Relaxed point defects in CuSCaSrScO3 (P4/nmm)

Each is one defect in a periodic cell, named by the atoms that it adds and removes. Nearby atoms may have rearranged, and its site needn't be the most stable one. Unless it was free, the lattice is the bulk crystal's, which may come from another functional.

Sc in place of one O atom (Ca16Cu16O47S16Sc17Sr16, charge -1), relaxed in r2SCAN:
128
Lattice="7.9898 7.9898 0 -7.9898 7.9898 0 0 0 14.9565" pbc="T T T"
Cu -0.96 5.015 0.003
Cu -1.044 8.991 0.01
Cu -0.964 12.96 0.005
S -3 4.982 1.349
S -3.055 8.989 1.336
S 1.006 8.988 1.282
S 0.941 0.998 1.438
S 1.044 4.968 1.363
S 4.988 5.007 1.352
S 5.143 8.989 1.415
S 1.043 13.009 1.362
Ca -0.996 3.152 2.545
Ca -0.994 14.828 2.548
Ca -1.008 7.045 2.619
Ca 3.083 7.035 2.649
Ca -1.008 10.931 2.622
Ca 3.079 10.943 2.647
Ca 2.885 2.916 2.724
Ca -5.107 7.072 2.722
O -3.065 7.025 3.95
O 1.062 7.015 3.912
O 3.056 8.991 3.919
O 1.052 10.96 3.914
O -0.999 5.126 3.958
O -0.998 8.983 4.038
O -3.054 10.951 3.951
O -0.998 12.859 3.954
O -2.839 2.981 4.078
O 0.814 2.975 4.067
O -4.994 5.005 4.055
O 2.997 4.971 4.064
O 5.144 7.007 4.08
O 0.822 15.002 4.072
O -5.081 8.993 4.223
Sc -3.002 5.039 4.282
Sc 1.009 5.043 4.285
Sc -3.024 8.988 4.348
Sc 1.045 8.988 4.268
Sc -3.001 12.938 4.285
Sc 1.01 12.933 4.284
Sc 5.009 8.989 4.608
Sc 0.909 1.001 4.697
O 6.963 8.987 5.385
Sr -0.98 3.491 6.007
Sr -0.978 14.487 6.011
Sr -0.966 7.08 6.11
Sr -0.961 10.895 6.109
Sr -4.815 6.927 6.186
Sr 2.872 6.999 6.163
Sr 2.87 10.982 6.162
Sr -4.814 11.051 6.185
O -2.928 5.161 6.315
O 0.903 5.25 6.311
O 0.993 8.984 6.309
O 0.907 12.732 6.311
O -2.917 12.809 6.316
O -2.947 8.99 6.373
O 4.285 8.992 6.441
Sc -0.817 0.998 7.526
O -1.76 2.707 8.259
O 6.222 7.287 8.257
O -0.93 7.154 8.526
O -0.928 10.814 8.522
O -4.693 6.821 8.629
O 2.814 6.87 8.624
O 2.817 11.108 8.624
O -4.696 11.163 8.627
Sr -3.004 4.852 8.783
Sr 1.148 4.92 8.757
Sr 4.985 5.14 8.783
Sr -6.184 8.99 8.82
Sr -2.773 8.985 8.811
Sr 0.905 8.987 8.788
Sr 4.428 8.99 8.819
Sr 1.153 13.059 8.759
Sc -0.938 2.681 10.24
Sc 7.053 7.307 10.237
O -0.924 4.822 10.515
Sc -0.944 6.898 10.522
Sc -0.942 11.079 10.517
O -0.921 13.155 10.503
Sc -4.829 6.952 10.659
Sc 2.943 6.966 10.671
Sc -4.83 11.028 10.656
Sc 2.943 11.012 10.671
O 1.098 2.892 10.763
O -6.891 7.097 10.766
O 4.986 7.103 10.845
O -0.948 8.989 10.826
O 2.792 8.989 10.833
O 4.985 10.872 10.844
O -4.685 8.99 10.865
O -4.947 4.989 11.032
O 3.041 5 11.036
O -2.859 6.869 11.073
O 0.97 6.881 11.081
O -2.859 11.112 11.066
O 0.97 11.097 11.082
O -0.992 0.998 11.334
Ca -2.851 4.814 12.203
Ca 0.951 4.818 12.188
Ca 5.137 5.172 12.203
Ca -6.921 8.99 12.227
Ca 0.953 13.16 12.188
Ca -2.838 8.991 12.282
Ca 0.932 8.989 12.288
Ca 4.999 8.988 12.288
S -5.005 7.02 13.62
S -0.984 6.975 13.639
S -5.005 10.96 13.622
S -0.984 11.003 13.637
S -0.967 3.06 13.662
S 3.044 7.004 13.65
S 3.044 10.976 13.651
S -0.968 14.915 13.663
Cu -0.946 0.998 14.893
Cu 1.013 2.924 14.949
Cu -4.987 5.044 14.944
Cu 3.005 4.95 14.942
Cu 1.008 6.925 14.935
Cu -2.987 6.97 14.933
Cu -6.977 7.063 14.949
Cu -2.986 11.011 14.936
Cu 1.006 11.051 14.936
Cu 4.999 7.057 14.952
Cu -5.056 8.989 14.95
Cu 3.06 8.989 14.95
Cu 4.999 10.921 14.952

Sc in place of one O atom (Ca16Cu16O47S16Sc17Sr16, charge -3), relaxed in r2SCAN:
128
Lattice="7.9898 7.9898 0 -7.9898 7.9898 0 0 0 14.9565" pbc="T T T"
Cu -6.918 6.982 0.001
Cu -0.993 12.911 0.001
Cu -0.634 0.928 0.112
Cu 5.102 7.645 0.052
S 1.048 5.037 1.302
S -2.995 5.066 1.33
S 4.993 5.114 1.312
S 1.035 9.002 1.274
S -2.966 9.06 1.319
S -6.738 9.053 1.398
S 1.011 13.012 1.36
S 5.793 9.032 2.009
Ca -0.895 3.307 2.523
Ca -0.965 7.149 2.597
Ca 3.216 7.163 2.612
Ca -0.971 10.99 2.648
Ca 3.17 10.963 2.599
Ca 2.969 2.995 2.685
Ca -5.035 7.104 2.68
Ca -0.913 14.768 2.663
O 1.181 7.111 3.862
O -2.975 11.001 3.916
O 1.091 10.999 3.851
O -4.943 5.025 3.96
O 3.034 4.976 3.962
O -0.95 5.28 3.968
O -3.061 7.111 3.956
O 3.131 9.106 4.035
O 0.85 3.075 4.085
O -7.029 7.03 4.069
O -0.943 9.019 4.062
O -0.961 12.895 4.119
O -2.78 3.098 4.181
Sc 1.085 5.157 4.231
O 5.072 7.006 4.222
Sc -2.98 5.124 4.255
O -5.028 9.107 4.256
Sc 1.102 9.057 4.307
Sc 1.08 12.952 4.31
Sc -2.987 9.061 4.371
Sc -2.996 12.971 4.357
Sc 5.154 9.045 4.54
Sc 0.938 1.039 4.619
O -0.944 0.974 5.287
Sr -0.923 3.673 5.906
Sr -4.86 6.971 6.119
Sr 3.009 7.069 6.135
Sr -0.954 7.161 6.107
Sr 2.993 3.075 6.152
Sr -0.961 10.949 6.189
Sr 3.056 10.991 6.159
O -2.957 5.235 6.31
O 1.009 5.316 6.277
O 1.018 9.051 6.34
O 1.133 12.766 6.312
Sr -0.915 14.509 6.271
O 4.854 4.856 6.353
O -2.837 9 6.371
O 4.648 9.076 6.547
Sc -1.062 1.384 7.278
O -1.642 2.976 8.422
O -1.035 7.002 8.538
O -1.019 13.796 8.477
O -4.78 6.983 8.578
O 2.806 6.955 8.558
O -1.007 10.686 8.564
O -4.789 10.873 8.573
O 2.917 11.005 8.625
Sr 4.824 4.906 8.792
Sr -3.049 4.996 8.788
Sr 0.984 5.053 8.753
Sr -6.481 8.94 8.809
Sr -2.902 8.998 8.796
Sr 0.899 8.984 8.838
Sr 1.155 12.924 8.773
Sr 4.462 8.988 8.92
Sc 6.956 6.994 10.155
Sc -1.11 2.775 10.408
Sc -1.06 6.93 10.565
Sc 2.889 6.922 10.62
Sc -4.958 6.953 10.616
Sc -4.997 10.94 10.603
Sc -1.039 11.041 10.559
O 0.926 2.888 10.7
O 4.937 6.961 10.702
Sc 2.927 10.984 10.706
O 0.975 14.953 10.685
O -1.096 4.859 10.756
O 2.895 4.928 10.776
O 0.894 6.874 10.84
O -4.945 4.979 10.873
O -4.975 8.948 10.942
O 2.807 8.944 10.884
O -1.014 8.971 10.898
O -3.014 10.99 10.943
O 0.929 11.038 10.866
O -2.997 6.957 11.018
O 4.932 10.83 11.012
O 6.936 8.881 11.139
O -1.064 13.021 11.088
Ca 0.883 4.872 12.177
Ca -7.086 8.886 12.215
Ca 0.884 13.048 12.247
Ca -2.985 4.866 12.289
Ca 5.004 5.049 12.254
Ca 4.963 8.823 12.262
Ca -2.981 8.986 12.278
Ca 0.903 8.97 12.272
S 2.776 6.782 13.382
S 2.975 2.984 13.528
S 2.774 11.134 13.521
S -5.017 6.996 13.572
S -1.046 6.979 13.578
S -1.082 10.949 13.618
S -1.022 3.026 13.736
S -0.99 14.948 13.755
Cu 1.055 2.995 14.866
Cu -4.93 4.998 14.948
Cu 3.053 4.996 14.884
Cu -0.997 5.062 14.948
Cu -3.002 7.057 14.948
Cu 1.001 7.056 14.868
Cu 3.024 8.913 14.859
Cu -4.921 8.991 14.861
Cu -0.95 8.99 14.948
Cu 5.124 10.095 14.852
Cu 0.942 10.988 14.945
Cu -3.065 11.112 14.955

Sc in place of one O atom (Ca16Cu16O47S16Sc17Sr16, charge +2, atomic moments summing to 0.5 μB), loosely relaxed in r2SCAN:
128
Lattice="7.9898 7.9898 0 -7.9898 7.9898 0 0 0 14.9565" pbc="T T T"
S -2.975 4.983 1.312
S 1.035 4.967 1.336
S -3.047 8.989 1.328
S 1.03 8.988 1.284
S -2.98 12.994 1.314
S 1.03 13.01 1.33
S 0.947 1 1.448
S 5.112 8.988 1.407
Ca -0.954 3.167 2.539
Ca -0.955 14.809 2.535
Ca 3.102 7.041 2.645
Ca -0.977 7.051 2.621
Ca -0.977 10.929 2.621
Ca 3.102 10.938 2.644
Ca -5.045 7.051 2.683
Ca -5.045 10.93 2.685
O 1.09 7.033 3.917
O 1.095 10.949 3.915
O -4.956 4.99 4
O 3.034 5.007 4.004
O -0.963 5.135 3.997
O -3.034 7.019 3.975
O -3.038 10.962 3.978
O -0.963 12.841 3.999
O -2.799 2.985 4.054
O 0.884 3.001 4.081
O 5.197 7.005 4.053
O -0.965 8.992 4.056
O 3.098 8.988 4.088
O 0.878 14.981 4.077
O -5.038 8.989 4.226
Sc -2.979 5.034 4.27
Sc 1.061 5.071 4.268
Sc 1.065 8.991 4.318
Sc -2.978 12.947 4.274
Sc 1.06 12.91 4.268
Sc -2.987 8.99 4.353
Sc 5.071 8.989 4.522
Sc 0.961 1 4.558
O -0.965 1.006 5.161
Sr -0.928 3.55 5.966
Sr -0.929 14.435 5.965
Sr -4.842 6.933 6.14
Sr -0.95 7.097 6.117
Sr -0.944 10.885 6.118
Sr -4.85 11.044 6.141
Sr 2.966 7.03 6.176
Sr 2.962 10.948 6.175
O -2.965 5.089 6.329
O 1 5.19 6.325
O 1.002 12.797 6.326
O -2.961 12.888 6.332
O -2.875 8.992 6.371
O 1.033 8.988 6.358
O 4.736 8.988 6.552
Sc 6.865 8.994 7.205
O -1.374 2.675 8.406
O 6.655 7.327 8.407
O -0.926 7.037 8.546
O -0.935 10.942 8.547
O 2.887 6.919 8.632
O -4.787 6.969 8.58
O -4.773 10.999 8.579
O 2.893 11.061 8.634
Sr -3.04 4.971 8.793
Sr 4.948 5.009 8.796
Sr 1.077 5.076 8.797
Sr -2.865 8.988 8.792
Sr 0.919 8.992 8.822
Sr 1.08 12.899 8.799
Sr -6.492 8.983 8.859
Sr 4.521 8.989 8.984
Sc -1.046 2.891 10.427
Sc 6.947 7.096 10.43
Sc -4.924 6.972 10.614
Sc -0.998 6.951 10.567
Sc -4.926 11.002 10.611
Sc -0.997 11.025 10.569
O 0.997 2.935 10.659
O -1.028 4.902 10.701
O -6.991 7.05 10.669
Sc 2.934 6.965 10.699
Sc 2.934 11.01 10.703
O -1.028 13.074 10.7
O -0.975 8.988 10.837
O 4.96 7.064 10.898
O -4.913 8.987 10.878
O 2.831 8.988 10.878
O 4.959 10.912 10.907
O -4.995 5.007 10.96
O 2.995 4.978 10.956
O 0.955 6.894 11.016
O -2.956 6.951 10.992
O -2.957 11.026 10.99
O 0.955 11.082 11.019
O 6.988 8.989 11.061
Ca 0.998 0.998 12.235
Ca 0.939 4.885 12.241
Ca 0.94 13.091 12.245
Ca -2.954 4.936 12.273
Ca 5.034 5.049 12.271
Ca -2.954 8.988 12.282
Ca 0.928 8.987 12.312
Ca 5.019 8.988 12.34
S -0.976 3.011 13.607
S 2.95 2.968 13.587
S -5.037 7.019 13.59
S -1.012 6.977 13.615
S 3.021 6.987 13.629
S -1.015 10.994 13.612
S 3.019 10.99 13.631
S -0.977 14.963 13.609
Cu -0.935 0.998 14.942
Cu 1.005 2.925 14.944
Cu 3.004 4.939 14.947
Cu -4.984 5.048 14.948
Cu -3.017 6.996 14.937
Cu 0.999 6.95 14.934
Cu -6.986 7.062 14.945
Cu 4.993 7.054 14.945
Cu -5.055 8.989 14.944
Cu 3.055 8.988 14.941
Cu 4.993 10.923 14.945
Cu -3.023 10.981 14.938
Cu 0.995 11.025 14.933
Cu -0.971 12.958 14.949
Cu -0.953 5.005 14.951
Cu -1.033 8.987 14.954

Sc in place of one O atom (Ca16Cu16O47S16Sc17Sr16, charge +4, atomic moments summing to 0.3 μB), relaxed in r2SCAN:
128
Lattice="7.9898 7.9898 0 -7.9898 7.9898 0 0 0 14.9565" pbc="T T T"
Cu -1.024 8.988 0
S -2.986 4.993 1.325
S 1.036 4.985 1.311
S 1.045 8.99 1.301
S -2.988 12.986 1.325
S 1.035 12.993 1.311
S -3.045 8.988 1.355
S 0.928 0.998 1.494
S 5.119 8.988 1.453
Ca -0.967 3.235 2.484
Ca -0.967 14.743 2.483
Ca 2.998 3.005 2.624
Ca -4.99 6.984 2.624
Ca -0.97 7.071 2.621
Ca 3.104 7.056 2.637
Ca -0.969 10.906 2.62
Ca 3.105 10.921 2.637
O 1.113 7.043 3.92
O 1.118 10.935 3.924
O -4.94 4.964 3.979
O 3.049 5.028 3.983
O -0.954 5.171 4.003
O -3.056 7.016 3.993
O -3.059 10.962 3.987
O -0.953 12.803 4.005
O -2.715 2.971 4.075
O 0.863 3.013 4.064
O 5.278 7.016 4.076
O -0.97 8.991 4.084
O 0.861 14.965 4.062
Sc 1.077 5.086 4.248
O 3.14 8.986 4.168
Sc 1.078 12.893 4.247
Sc 0.941 0.999 4.26
Sc -2.97 5.03 4.27
O -5.078 8.988 4.272
Sc -3.003 8.99 4.349
Sc 1.067 8.989 4.34
Sc -2.97 12.948 4.27
Sc 5.109 8.988 4.503
O -0.865 1 5.298
Sr -0.896 3.567 5.938
Sr -0.893 14.409 5.938
Sr -4.828 6.909 6.106
Sr -0.967 7.108 6.116
Sr -0.971 10.871 6.116
Sr -4.822 11.066 6.107
Sr 2.943 7.01 6.185
Sr 2.948 10.968 6.185
O -2.944 5.078 6.33
O 1.036 5.123 6.318
O -2.941 12.901 6.33
O 1.042 12.856 6.318
O -2.935 8.992 6.374
O 1.033 8.991 6.374
O 4.77 8.987 6.607
Sc 6.685 8.987 7.246
O -1.035 2.642 8.342
O 6.95 7.341 8.342
O -0.987 7.019 8.544
O -0.977 10.964 8.546
O -4.895 6.969 8.56
O 2.866 6.968 8.639
O -4.9 11.012 8.559
O 2.861 11.006 8.639
Sr 4.924 4.936 8.804
Sr -3.069 5.049 8.805
Sr 1.079 5.092 8.806
Sr -2.913 8.991 8.805
Sr 0.882 8.988 8.832
Sr 1.079 12.887 8.806
Sr -6.62 8.988 8.973
Sr 4.442 8.989 9.061
Sc -1.026 2.904 10.437
Sc 6.964 7.084 10.438
Sc -4.956 6.974 10.619
Sc -1.011 6.958 10.57
Sc -4.956 11.004 10.618
Sc -1.011 11.02 10.572
O 0.986 2.936 10.746
O -1.035 4.904 10.703
Sc 2.917 6.959 10.714
O -7.003 7.053 10.747
Sc 2.917 11.017 10.715
O -1.033 13.073 10.708
O 4.964 7.068 10.808
O -1.002 8.989 10.839
O 4.964 10.908 10.81
O -4.932 8.989 10.864
O 2.842 8.988 10.926
O -5.007 5.007 10.963
O 2.982 4.981 10.966
O -2.982 6.942 10.955
O 0.942 6.905 11.005
O 6.986 8.989 11.039
O -2.981 11.037 10.954
O 0.943 11.073 11.007
Ca 0.981 0.999 12.286
Ca -2.961 4.941 12.263
Ca 0.928 4.903 12.262
Ca 5.029 5.047 12.263
Ca -2.967 8.989 12.271
Ca 0.916 8.988 12.316
Ca 5.015 8.988 12.33
Ca 0.928 13.075 12.263
S -0.99 3.015 13.637
S 2.953 2.974 13.624
S -5.038 7.012 13.624
S -1.013 6.99 13.61
S 3.036 7.002 13.63
S -1.014 10.986 13.611
S 3.036 10.977 13.629
S -0.991 14.963 13.638
Cu -0.974 1 14.943
Cu 1.001 2.925 14.95
Cu -4.962 4.993 14.927
Cu 3.026 4.995 14.923
Cu -0.999 5.055 14.941
Cu -2.994 7.007 14.92
Cu 0.997 6.99 14.933
Cu -6.988 7.062 14.949
Cu -4.991 8.989 14.913
Cu 3.061 8.989 14.948
Cu -2.995 10.972 14.922
Cu 0.998 10.988 14.933
Cu -0.999 12.922 14.941
Cu 4.992 7.063 14.954
Cu 4.992 10.913 14.954

Sc in place of one O atom (Ca16Cu16O47S16Sc17Sr16, charge -2, atomic moments summing to 0.5 μB), relaxed in r2SCAN:
128
Lattice="7.9898 7.9898 0 -7.9898 7.9898 0 0 0 14.9565" pbc="T T T"
Cu -6.863 6.922 -0.001
Cu -0.948 12.871 -0.001
Cu -0.626 0.794 0.121
Cu 5.054 7.399 0.078
S 1.058 5.05 1.297
S -2.997 5.103 1.341
S 5.011 5.171 1.28
S 1.032 9.009 1.27
S -2.966 9.08 1.316
S -6.74 9.035 1.41
S 1.025 13 1.374
S 5.825 9.038 2.043
Ca -0.911 3.35 2.484
Ca -0.961 7.166 2.588
Ca 3.237 7.188 2.629
Ca -0.95 10.989 2.641
Ca 3.166 10.975 2.602
Ca -0.882 14.766 2.646
Ca 2.974 3.013 2.66
Ca -5.021 7.105 2.672
O 1.207 7.126 3.872
O -2.971 11.017 3.885
O 1.102 11.006 3.871
O 0.844 3.092 4.046
O -4.942 5.036 3.969
O 3.052 4.989 3.96
O -0.942 5.312 3.97
O -3.07 7.129 3.97
O -7.022 7.046 4.107
O -0.938 9.026 4.068
O 3.147 9.127 4.088
O -0.95 12.905 4.101
O -2.763 3.119 4.185
Sc -2.979 5.141 4.247
Sc 1.104 5.175 4.211
O 5.094 7.02 4.265
O -5.031 9.133 4.255
Sc 1.103 9.065 4.326
Sc -2.98 12.98 4.348
Sc 1.086 12.958 4.321
Sc -2.985 9.079 4.355
Sc 0.926 1.08 4.546
Sc 5.175 9.069 4.531
O -0.927 1.006 5.294
Sr -0.891 3.708 5.871
Sr 3.064 3.073 6.135
Sr -4.866 6.983 6.112
Sr 3.003 7.069 6.141
Sr -0.972 7.17 6.107
Sr -0.963 10.953 6.182
Sr 3.044 10.996 6.166
Sr -0.923 14.538 6.21
O -2.95 5.255 6.3
O 1.029 5.298 6.273
O -3.075 12.816 6.348
O 1.12 12.788 6.325
O -2.848 9.046 6.365
O 1.015 9.052 6.357
O 4.719 9.095 6.594
Sc -1.209 1.437 7.283
O -1.39 3.129 8.373
O -1.029 13.965 8.45
O -1.057 6.99 8.542
O -4.796 7.01 8.561
O 2.795 6.986 8.561
O -1.026 10.773 8.583
O -4.823 10.864 8.563
O 2.906 10.984 8.623
Sr -3.045 5.002 8.775
Sr 0.954 5.055 8.761
Sr -6.499 8.931 8.813
Sr -2.916 8.993 8.799
Sr 0.88 8.972 8.85
Sr -3.094 12.866 8.804
Sr 1.059 12.875 8.796
Sr 4.404 8.95 8.967
Sc 6.943 7.024 10.199
Sc -1.097 2.775 10.417
Sc -4.973 6.945 10.6
Sc -1.077 6.913 10.577
Sc 2.876 6.909 10.63
Sc -5.005 10.94 10.598
Sc -1.052 11.014 10.601
O 0.927 2.889 10.708
O 4.927 6.978 10.715
Sc 2.911 10.982 10.704
O 0.965 14.965 10.681
O -1.105 4.85 10.807
O 2.909 4.923 10.777
O 0.883 6.854 10.811
O -4.988 8.944 10.933
O 2.791 8.939 10.902
O -1.03 8.953 10.888
O 4.924 10.823 10.937
O 0.918 11.022 10.879
O 3.008 12.966 10.867
O -3.017 6.94 11.003
O -3.029 10.98 10.951
O -1.071 13.02 11.023
O 6.932 8.897 11.176
Ca 0.872 4.861 12.19
Ca 4.999 5.054 12.245
Ca -7.078 8.883 12.233
Ca 0.885 13.041 12.24
Ca -3.003 4.857 12.287
Ca 4.946 8.842 12.288
Ca -3.009 8.967 12.278
Ca 0.899 8.958 12.28
S 2.757 6.777 13.359
S 2.952 2.986 13.547
S 2.801 11.117 13.529
S -5.003 6.996 13.561
S -1.051 6.981 13.571
S -1.086 10.948 13.603
S -0.957 14.909 13.721
S -1.078 2.99 13.79
Cu 0.997 2.934 14.862
Cu -4.926 4.992 14.947
Cu 3.056 5 14.873
Cu -0.999 5.061 14.909
Cu 0.998 7.047 14.879
Cu -3.003 7.063 14.948
Cu 3.02 8.798 14.864
Cu -4.925 8.986 14.863
Cu -0.963 8.98 14.918
Cu 5.14 9.876 14.934
Cu 0.956 10.978 14.929
Cu -3.064 11.116 14.95

Sc in place of one S atom (Ca16Cu16O48S15Sc17Sr16, charge +1), loosely relaxed in r2SCAN:
128
Lattice="7.9898 7.9898 0 -7.9898 7.9898 0 0 0 14.9565" pbc="T T T"
Cu -1.137 1.385 0.025
Cu 0.577 3.125 0.011
Cu -1 9.045 0.007
Cu 2.867 9.04 -0.001
Cu -6.806 7.104 0.289
Cu -5.111 8.802 0.303
S -3.055 5.059 1.331
S 0.925 5.129 1.276
S 4.846 9.059 1.276
S -2.992 12.966 1.327
S -2.949 8.976 1.404
S 0.965 9.013 1.418
S 0.994 12.933 1.386
Sc 0.676 1.314 1.87
Ca -1.282 3.276 2.507
Ca 3.038 6.94 2.631
Ca -4.702 11.028 2.608
Ca -1.049 14.692 2.603
Ca -4.913 6.907 2.723
Ca -0.98 6.993 2.678
Ca -0.93 10.918 2.712
Ca 2.991 10.962 2.677
O -0.811 0.941 3.39
O 1.051 2.794 3.384
O 3.047 4.885 4.025
O 5.084 6.94 4.02
O -2.952 2.976 4.091
O -0.981 4.96 4.083
O 1.083 6.876 4.117
O -2.98 6.965 4.109
O -0.945 8.911 4.11
O 3.102 8.915 4.091
O -2.898 10.946 4.108
O 1.064 10.938 4.127
O -0.956 12.906 4.109
O 3.025 12.947 4.086
Sc 1.036 4.845 4.242
O -6.971 7.01 4.171
Sc 5.128 8.949 4.234
O -5.006 9.009 4.283
Sc 1.07 8.915 4.359
Sc -2.956 8.956 4.448
Sc -2.951 12.943 4.42
Sc 1.035 12.955 4.433
Sc -2.985 4.981 4.453
Sc -6.987 8.974 4.55
Sr -0.925 6.992 6.112
Sr 3.055 6.976 6.1
Sr 3.01 10.914 6.11
Sr -4.922 6.905 6.187
Sr -0.92 10.906 6.168
Sr -4.885 11.027 6.218
Sr -1.02 14.901 6.23
Sr -1.067 3.047 6.25
O 1.065 4.66 6.272
O 5.255 8.907 6.276
O 0.689 1.154 6.449
O 4.941 5.024 6.42
O 1.053 8.94 6.38
O -2.862 8.951 6.448
O 1.064 12.93 6.437
O -3.018 5.002 6.453
O -0.815 6.911 8.501
O 3.015 6.973 8.54
O -5.145 7.177 8.539
O 3.038 10.81 8.503
O -1.041 3.031 8.605
O -4.955 10.95 8.602
O -1.068 11.096 8.563
O -0.998 14.926 8.613
Sr 0.987 4.945 8.781
Sr 1.06 8.92 8.808
Sr 5.015 8.995 8.794
Sr 0.968 1.023 8.875
Sr -2.952 4.943 8.885
Sr -3.018 9.024 8.854
Sr -2.977 12.981 8.858
Sr 0.955 13.002 8.853
Sc -5.024 7.023 10.549
Sc -0.972 7.003 10.51
Sc 2.977 10.962 10.514
Sc -1.016 3.007 10.647
Sc 2.984 2.993 10.626
Sc 3.004 6.977 10.578
Sc 6.985 6.995 10.637
Sc -1.013 11.002 10.581
O -2.998 7.008 10.726
O 2.976 12.988 10.72
O -1.009 5.023 10.836
O -1.006 9 10.826
O 4.958 10.995 10.833
O 0.989 3.005 10.934
O 2.993 4.989 10.944
O 1.01 6.999 10.909
O 2.984 8.975 10.898
O 6.973 8.992 10.932
O 0.985 10.996 10.851
O -7.003 7.002 10.976
O 4.99 6.988 10.956
O -5.003 8.997 10.993
O -3.009 10.99 10.967
O -1.006 12.992 10.986
Ca -3.052 5.047 12.198
Ca 0.987 8.998 12.24
Ca 0.976 5.031 12.265
Ca 4.981 4.996 12.307
Ca -2.997 8.971 12.265
Ca 4.946 9.009 12.267
Ca 1.014 12.986 12.275
Ca -6.985 8.983 12.394
S -1.249 3.239 13.433
S -4.911 6.895 13.543
S -1.006 7.109 13.548
S 2.875 10.997 13.55
S 2.988 7.004 13.625
S -1.023 11 13.609
S 2.869 2.909 13.823
S 7.086 7.1 13.814
Cu 2.939 4.998 14.87
Cu -1.118 5.189 14.86
Cu -2.999 7.089 14.891
Cu 0.966 7.104 14.95
Cu 4.996 7.051 14.865
Cu -2.998 10.929 14.87
Cu 4.804 11.105 14.85
Cu -0.998 12.982 14.893
Cu 2.923 12.984 14.948
Cu 0.937 10.985 14.954

Sc in place of one S atom (Ca16Cu16O48S15Sc17Sr16, charge +3), loosely relaxed in r2SCAN:
128
Lattice="7.9898 7.9898 0 -7.9898 7.9898 0 0 0 14.9565" pbc="T T T"
Cu -0.716 1.066 0.001
Cu 0.997 2.904 0.017
Cu -5.279 9.053 0.012
Cu 0.999 10.911 0.001
Cu -6.992 7.27 0.171
S -2.99 5 1.242
S 4.995 4.997 1.245
S 1.003 5.012 1.252
S -3.022 9.012 1.325
S 5.015 9.013 1.318
S 0.995 9.001 1.393
S 0.999 13.195 1.424
Sc 0.998 1.295 2.221
Ca -1.211 3.25 2.487
Ca 3.213 3.253 2.491
Ca -4.782 6.756 2.485
Ca -1.21 14.751 2.484
Ca -1.009 7.01 2.66
Ca 3.008 7.012 2.658
Ca -0.985 10.961 2.694
Ca 2.981 10.96 2.695
O -0.597 0.791 3.462
O 1.001 2.875 3.531
O -5.394 8.779 3.461
O -2.9 2.967 4.02
O -1.009 5.009 4.008
O 3.007 5.012 4.007
O -3.045 6.963 4.01
O 0.999 6.951 3.991
O 5.044 6.962 4.009
O 0.998 10.948 3.982
O -3.091 10.957 4.025
O -0.983 12.95 4.073
O 2.98 12.948 4.073
Sc 1 4.924 4.247
O -1.082 8.965 4.168
O 3.079 8.963 4.17
Sc -3.119 8.957 4.278
Sc 0.999 8.957 4.35
Sc 5.116 8.957 4.275
Sc -3.003 4.962 4.401
Sc -2.99 12.952 4.402
Sc 0.998 12.941 4.546
Sc -6.99 8.88 4.821
O 0.997 14.951 5.135
Sr -0.92 6.944 6.103
Sr 2.917 6.94 6.105
Sr -4.786 6.808 6.249
Sr -0.957 10.863 6.168
Sr 2.957 10.861 6.167
Sr -1.059 3.148 6.277
Sr 3.056 3.149 6.274
O 0.998 5.001 6.288
Sr 6.78 6.806 6.252
O -3.395 8.966 6.27
O 5.395 8.968 6.267
O -2.952 5.01 6.401
O 4.946 5.012 6.4
O 0.996 8.907 6.368
O 0.999 1.724 6.538
O 1.001 12.426 6.48
O -1.022 7.003 8.511
O 3.018 7.012 8.512
O -1.218 10.877 8.543
O 3.213 10.87 8.544
O -1.1 3.106 8.629
O 3.105 3.107 8.628
O -5.133 6.975 8.586
O -0.859 14.97 8.587
Sr 1.005 1.026 8.845
Sr 1 4.986 8.814
Sr 0.997 8.935 8.814
Sr -3.064 9.01 8.777
Sr 5.059 9.01 8.775
Sr 0.998 12.979 8.826
Sr -2.976 4.945 8.87
Sr -3.016 12.943 8.869
Sc -1.023 7.005 10.534
Sc 3.023 7.004 10.535
Sc -1.025 10.958 10.547
Sc 3.024 10.958 10.548
Sc -1.008 3.024 10.638
Sc 3.006 3.022 10.637
Sc -5.022 6.984 10.592
Sc -0.97 14.973 10.594
O 1 7 10.792
O 0.999 10.96 10.752
O -0.975 1.006 10.879
O 0.999 3.036 10.911
O -1.015 5.025 10.943
O 3.014 5.024 10.942
O -3.022 6.995 10.885
O 5.021 6.996 10.889
O -5.015 8.995 10.879
O -1.012 8.981 10.934
O 3.009 8.981 10.937
O -0.99 12.967 10.887
O 2.989 12.967 10.885
O -2.994 3.003 11.015
O -2.997 10.993 11.014
O 0.998 14.969 11.047
Ca 1 5.057 12.242
Ca 0.998 8.986 12.224
Ca 1 12.941 12.242
Ca 1 1.002 12.271
Ca -3.02 5.02 12.271
Ca 5.02 5.02 12.272
Ca -3.006 8.972 12.255
Ca 5.004 8.972 12.256
S -0.954 7.058 13.569
S 2.95 7.052 13.572
S -0.932 11.007 13.627
S 2.931 11.01 13.625
S -1.003 3.022 13.66
S 2.999 3.014 13.661
S -4.979 7.031 13.734
S 6.976 7.029 13.733
Cu -0.953 5.12 14.847
Cu 2.974 5.105 14.848
Cu -2.926 10.973 14.85
Cu 4.924 10.975 14.849
Cu -2.88 7.054 14.856
Cu 4.876 7.056 14.854
Cu -0.857 12.915 14.947
Cu 2.856 12.916 14.948
Cu 1 7.063 14.952
Cu -1.055 8.995 14.953
Cu 3.037 9.006 14.951
